Relaxed structures: Fd-3m Ti2C(100) on Fd-3m LaMg2(100)

1 cell of Ti2C(100) on 1 of LaMg2(100), with [011] along [011]; the film is strained by +1.7% and +1.7% in the plane and −2.5% along its normal. The learned potential PET-MAD placed the film on the substrate, for up to three pairs of terminations. DFT then relaxed up to 6 Å on each side of the interface, with the rest of the substrate held and the rest of the film rigid, and the same atoms of each slab alone.

The interface (12 C, 6 La, 12 Mg and 24 Ti atoms), relaxed in r2SCAN+rVV10:
54
Lattice="6.1934 0 0 0 6.1934 0 0 0 38.4" pbc="T T F"
La 3.102 3.091 7.438
Mg 1.529 6.189 8.207
Mg 4.658 6.191 8.202
La 0 3.091 9.253
Mg 3.101 1.547 10.403
Mg 3.099 4.644 10.4
La 6.191 0.003 11.482
Mg 1.548 3.097 12.551
Mg 4.645 3.097 12.551
La 3.097 0 13.646
Mg 0.006 1.536 14.752
Mg 0.006 4.642 14.752
La 3.104 3.082 15.631
Mg 1.562 6.178 16.901
Mg 4.659 6.178 16.896
La 0.024 3.081 18.155
Mg 3.122 1.61 18.866
Mg 3.122 4.546 18.865
C 0.028 1.572 20.587
C 0.028 4.58 20.587
Ti 1.415 6.173 20.667
Ti 4.834 6.173 20.666
Ti 1.46 3.076 20.934
Ti 4.789 3.076 20.934
Ti 0.028 1.419 22.759
Ti 3.125 1.406 22.782
Ti 0.028 4.732 22.759
Ti 3.125 4.744 22.782
C 1.57 6.172 22.756
C 4.68 6.172 22.756
Ti 1.683 6.172 24.847
Ti 4.568 6.172 24.847
C 3.126 1.523 24.857
Ti 1.694 3.075 24.852
Ti 4.557 3.075 24.852
C 3.126 4.627 24.857
Ti 0.029 1.637 26.91
Ti 3.126 1.636 26.943
C 1.58 3.075 26.938
C 4.669 3.076 26.939
Ti 0.029 4.514 26.91
Ti 3.125 4.513 26.944
Ti 1.476 6.17 28.941
Ti 4.774 6.171 28.939
C 0.027 1.514 28.987
Ti 1.461 3.076 29.017
Ti 4.79 3.075 29.018
C 0.027 4.635 28.99
Ti 3.123 1.391 30.854
Ti 3.125 4.758 30.861
Ti 0.025 1.398 31.027
Ti 0.025 4.75 31.03
C 1.582 6.17 31.141
C 4.663 6.174 31.141

The strained slab of Fd-3m Ti2C(100) alone (12 C and 24 Ti atoms), relaxed in r2SCAN+rVV10:
36
Lattice="6.1934 0 0 0 6.1934 0 0 0 24" pbc="T T F"
C 0.038 1.545 6.677
C 0.038 4.601 6.677
Ti 1.458 6.17 6.818
Ti 4.811 6.17 6.818
Ti 1.436 3.073 6.917
Ti 4.833 3.073 6.917
Ti 3.135 1.407 8.849
Ti 3.135 4.739 8.849
Ti 0.038 1.433 8.852
Ti 0.038 4.713 8.852
C 1.572 6.169 8.865
C 4.697 6.17 8.865
C 3.135 1.522 10.943
Ti 1.706 3.073 10.949
Ti 4.564 3.073 10.95
C 3.135 4.624 10.943
Ti 1.696 6.17 10.94
Ti 4.573 6.17 10.941
Ti 0.038 1.635 13.003
Ti 3.135 1.634 13.037
C 1.589 3.074 13.031
C 4.678 3.075 13.033
Ti 0.038 4.512 13.003
Ti 3.135 4.511 13.037
Ti 1.486 6.168 15.034
Ti 4.783 6.169 15.033
C 0.036 1.513 15.081
Ti 1.47 3.074 15.11
Ti 4.799 3.074 15.111
C 0.036 4.633 15.083
Ti 3.132 1.39 16.947
Ti 3.135 4.756 16.954
Ti 0.035 1.396 17.121
Ti 0.035 4.748 17.123
C 1.591 6.168 17.235
C 4.673 6.172 17.234

The interface (12 C, 6 La, 12 Mg and 24 Ti atoms), relaxed in r2SCAN+rVV10:
54
Lattice="6.1934 0 0 0 6.1934 0 0 0 38.4" pbc="T T F"
Mg 1.531 0.002 7.408
Mg 4.656 6.193 7.409
La 6.184 3.093 8.451
Mg 3.096 1.57 9.46
Mg 3.092 4.625 9.458
La 6.188 0.003 10.428
Mg 1.549 3.096 11.632
Mg 4.645 3.099 11.628
La 3.097 0 12.691
Mg 0 1.548 13.786
Mg 0 4.645 13.786
La 3.096 3.124 15.027
Mg 1.645 0.021 15.821
Mg 4.547 0.021 15.821
La 6.19 3.102 17.065
Mg 3.094 1.623 18.42
Mg 3.094 4.686 18.411
La 6.192 0.139 18.497
C 6.19 1.581 20.633
C 6.189 4.719 20.594
Ti 1.417 3.148 20.668
Ti 4.769 3.148 20.668
Ti 1.496 0.049 20.905
Ti 4.689 0.049 20.904
Ti 3.093 1.725 22.789
Ti 6.189 1.713 22.765
C 1.534 3.157 22.763
C 4.651 3.157 22.763
Ti 3.093 4.589 22.787
Ti 6.189 4.599 22.753
Ti 1.659 0.061 24.866
Ti 4.526 0.061 24.866
C 3.092 1.612 24.866
Ti 1.65 3.159 24.854
Ti 4.535 3.159 24.854
C 3.093 4.704 24.864
C 1.547 0.062 26.949
Ti 6.189 1.5 26.921
Ti 6.189 4.816 26.921
C 4.636 0.063 26.951
Ti 3.092 1.499 26.955
Ti 3.092 4.815 26.955
Ti 1.428 0.062 29.028
Ti 4.756 0.062 29.029
C 6.187 1.622 29.001
Ti 1.444 3.156 28.952
Ti 4.741 3.157 28.951
C 6.187 4.694 28.998
Ti 3.092 1.744 30.872
Ti 3.09 4.571 30.865
Ti 6.186 1.736 31.041
Ti 6.186 4.577 31.039
C 1.549 3.156 31.152
C 4.63 3.16 31.152

The interface (12 C, 6 La, 12 Mg and 24 Ti atoms), relaxed in r2SCAN+rVV10:
54
Lattice="6.1934 0 0 0 6.1934 0 0 0 38.4" pbc="T T F"
Mg 4.965 6.186 6.958
La 0.02 3.088 7.971
Mg 3.111 1.541 8.88
Mg 3.111 4.647 8.88
La 6.163 0.003 9.942
Mg 1.559 3.096 11.075
Mg 4.645 3.097 11.082
La 3.091 6.192 12.196
Mg 0 1.548 13.229
Mg 0 4.645 13.229
La 3.053 3.092 14.399
Mg 4.644 6.189 15.435
Mg 1.559 6.188 15.453
La 0.052 3.091 16.297
Mg 3.071 1.563 17.659
Mg 3.076 4.61 17.657
La 6.14 6.174 18.717
Mg 4.942 3.075 19.402
C 1.578 6.168 21.026
Ti 3.161 1.375 21.113
Ti 3.161 4.767 21.114
C 4.765 6.168 21.108
Ti 0.097 1.415 21.416
Ti 0.097 4.729 21.415
C 3.158 1.513 23.216
Ti 4.582 3.071 23.241
C 3.158 4.63 23.216
Ti 1.719 6.168 23.218
Ti 4.596 6.168 23.234
Ti 1.731 3.072 23.257
Ti 0.06 1.64 25.321
Ti 3.159 1.629 25.312
C 1.614 3.071 25.327
C 4.702 3.071 25.321
Ti 0.06 4.502 25.322
Ti 3.159 4.514 25.313
C 0.062 1.526 27.406
Ti 1.5 3.071 27.412
Ti 4.816 3.071 27.411
C 0.063 4.615 27.407
Ti 1.5 6.168 27.378
Ti 4.817 6.168 27.378
Ti 3.156 1.422 29.409
Ti 3.158 4.72 29.407
Ti 0.062 1.406 29.485
Ti 0.062 4.735 29.486
C 1.622 6.166 29.458
C 4.694 6.166 29.455
Ti 1.744 3.071 31.329
Ti 4.571 3.069 31.322
Ti 1.737 6.165 31.498
Ti 4.578 6.165 31.495
C 3.157 1.528 31.609
C 3.16 4.609 31.609
